Relaxed surfaces of CaIrCu (Imma)

Miller indices refer to the conventional cell with roughly a = 5.3 Å, b = 5.3 Å, c = 7.5 Å. A slab's termination, or an adsorbate's site, needn't be the most stable one. Unless it was free, the lattice is the bulk crystal's, which may come from another functional.

A (011) slab (8 Ca, 8 Cu and 8 Ir atoms, net moment 2.2 μB), relaxed in r2SCAN:
24
Lattice="5.2092 0 0 0 9.1403 0 0 0 23.6266" pbc="T T F"
Ca 2.605 7.729 7.797
Ir 0 9.053 7.756
Ca 0 2.867 7.987
Cu 1.317 0.767 9.713
Cu 3.892 0.767 9.713
Ir 2.605 3.082 9.747
Cu 1.31 5.275 9.684
Cu 3.899 5.275 9.684
Ir 0 7.507 9.68
Ca 2.605 7.641 11.249
Ca 0 3.101 11.284
Ir 2.605 1.509 11.803
Ir 0 6.138 11.824
Ca 2.605 4.546 12.343
Ca 0 0.007 12.378
Ir 2.605 0.141 13.947
Cu 1.294 2.372 13.943
Cu 3.915 2.372 13.943
Ir 0 4.566 13.88
Cu 1.287 6.881 13.913
Cu 3.922 6.881 13.913
Ca 2.605 4.78 15.64
Ca 0 9.059 15.829
Ir 2.605 7.735 15.871

A (011) slab with H2O added as an adsorbate (16 Ca, 16 Cu, 2 H, 16 Ir and 1 O atoms, net moment 4.3 μB), relaxed in r2SCAN with the first 26 atoms held:
51
Lattice="-10.4184 0 0 -5.2092 -9.1403 0 0 0 23.6266" pbc="T T F"
Ca -7.814 -1.412 6.547
Ca -2.605 -1.412 6.547
Ir -10.418 -0.088 6.506
Ir -5.209 -0.088 6.506
Ca -10.418 -6.273 6.737
Ca -5.209 -6.273 6.737
Cu -11.729 -3.865 8.434
Cu -9.108 -3.865 8.434
Cu -6.52 -3.865 8.434
Cu -3.899 -3.865 8.434
Ir -10.418 -1.634 8.43
Ir -5.209 -1.634 8.43
Cu -14.31 -8.373 8.463
Cu -11.736 -8.373 8.463
Cu -9.101 -8.373 8.463
Cu -6.527 -8.373 8.463
Ir -13.023 -6.059 8.497
Ir -7.814 -6.059 8.497
Ca -10.418 -6.039 10.034
Ca -5.209 -6.039 10.034
Ca -7.814 -1.499 9.999
Ca -2.605 -1.499 9.999
Ir -13.023 -7.631 10.553
Ir -7.814 -7.631 10.553
Ir -10.418 -3.002 10.574
Ir -5.209 -3.002 10.574
Ca -10.418 -9.132 11.131
Ca -13.023 -4.594 11.115
Ca -7.815 -4.596 11.091
Ca -0.003 -0.002 11.127
Ir -10.394 -4.593 12.623
Ir -5.232 -4.586 12.618
Ir -13.021 -8.999 12.698
Ir -7.82 -9.007 12.693
Cu -11.71 -6.771 12.685
Cu -9.118 -6.777 12.691
Cu -6.508 -6.779 12.687
Cu -3.925 -6.775 12.686
Cu -11.709 -2.285 12.671
Cu -9.136 -2.27 12.669
Cu -6.498 -2.254 12.661
Cu -3.921 -2.261 12.664
Ca -7.741 -4.367 14.395
Ca -2.777 -4.38 14.477
Ca -5.209 -9.137 14.558
Ir -7.835 -1.406 14.62
Ir -2.577 -1.397 14.621
Ca -5.205 -0.107 14.584
H -10.709 -4.306 14.869
O -11.168 -4.15 15.758
H -11.136 -3.175 15.83

A (011) slab with H2O added as an adsorbate (16 Ca, 16 Cu, 2 H, 16 Ir and 1 O atoms, net moment 4.3 μB), relaxed in r2SCAN with the first 26 atoms held:
51
Lattice="-10.4184 0 0 -5.2092 -9.1403 0 0 0 23.6266" pbc="T T F"
Ca -7.814 -1.412 6.547
Ca -2.605 -1.412 6.547
Ir -10.418 -0.088 6.506
Ir -5.209 -0.088 6.506
Ca -10.418 -6.273 6.737
Ca -5.209 -6.273 6.737
Cu -11.729 -3.865 8.434
Cu -9.108 -3.865 8.434
Cu -6.52 -3.865 8.434
Cu -3.899 -3.865 8.434
Ir -10.418 -1.634 8.43
Ir -5.209 -1.634 8.43
Cu -14.31 -8.373 8.463
Cu -11.736 -8.373 8.463
Cu -9.101 -8.373 8.463
Cu -6.527 -8.373 8.463
Ir -13.023 -6.059 8.497
Ir -7.814 -6.059 8.497
Ca -10.418 -6.039 10.034
Ca -5.209 -6.039 10.034
Ca -7.814 -1.499 9.999
Ca -2.605 -1.499 9.999
Ir -13.023 -7.631 10.553
Ir -7.814 -7.631 10.553
Ir -10.418 -3.002 10.574
Ir -5.209 -3.002 10.574
Ca -10.417 -9.137 11.133
Ca -13.021 -4.596 11.101
Ca -7.816 -4.596 11.09
Ca -0.005 0 11.134
Ir -10.406 -4.582 12.623
Ir -5.22 -4.583 12.618
Ir -13.022 -8.997 12.699
Ir -7.823 -8.993 12.695
Cu -11.708 -6.772 12.69
Cu -9.121 -6.769 12.694
Cu -6.507 -6.774 12.69
Cu -3.922 -6.776 12.684
Cu -11.704 -2.285 12.675
Cu -9.13 -2.263 12.665
Cu -6.493 -2.264 12.663
Cu -3.916 -2.274 12.671
Ca -7.804 -4.36 14.384
Ca -2.654 -4.417 14.432
Ir -7.808 -1.407 14.619
Ir -2.596 -1.389 14.615
Ca -10.41 -0.071 14.577
Ca -5.189 -0.093 14.589
H -3.509 -2.745 16.245
O -3.299 -3.659 16.615
H -2.718 -3.477 17.362

A (011) slab with NH3 added as an adsorbate (16 Ca, 16 Cu, 3 H, 16 Ir and 1 N atoms, net moment 4.3 μB), relaxed in r2SCAN with the first 26 atoms held:
52
Lattice="-10.4184 0 0 -5.2092 -9.1403 0 0 0 23.6266" pbc="T T F"
Ca -7.814 -1.412 6.547
Ca -2.605 -1.412 6.547
Ir -10.418 -0.088 6.506
Ir -5.209 -0.088 6.506
Ca -10.418 -6.273 6.737
Ca -5.209 -6.273 6.737
Cu -11.729 -3.865 8.434
Cu -9.108 -3.865 8.434
Cu -6.52 -3.865 8.434
Cu -3.899 -3.865 8.434
Ir -10.418 -1.634 8.43
Ir -5.209 -1.634 8.43
Cu -14.31 -8.373 8.463
Cu -11.736 -8.373 8.463
Cu -9.101 -8.373 8.463
Cu -6.527 -8.373 8.463
Ir -13.023 -6.059 8.497
Ir -7.814 -6.059 8.497
Ca -10.418 -6.039 10.034
Ca -5.209 -6.039 10.034
Ca -7.814 -1.499 9.999
Ca -2.605 -1.499 9.999
Ir -13.023 -7.631 10.553
Ir -7.814 -7.631 10.553
Ir -10.418 -3.002 10.574
Ir -5.209 -3.002 10.574
Ca -10.417 -9.137 11.13
Ca -5.211 -9.137 11.131
Ca -13.023 -4.596 11.102
Ca -7.814 -4.597 11.088
Ir -10.405 -4.582 12.621
Ir -5.222 -4.582 12.622
Ir -13.023 -8.998 12.701
Ir -7.814 -8.994 12.694
Cu -11.706 -6.774 12.687
Cu -9.122 -6.773 12.691
Cu -6.505 -6.772 12.692
Cu -3.922 -6.774 12.687
Cu -11.706 -2.276 12.671
Cu -9.131 -2.26 12.662
Cu -6.496 -2.262 12.662
Cu -3.922 -2.275 12.67
Ca -7.82 -4.363 14.378
Ca -2.61 -4.403 14.429
Ir -7.812 -1.41 14.622
Ir -2.606 -1.388 14.611
Ca -10.421 -0.083 14.576
Ca -5.206 -0.079 14.576
H -2.856 -2.944 16.8
N -2.804 -3.966 16.889
H -3.654 -4.258 17.359
H -12.45 -4.163 17.516
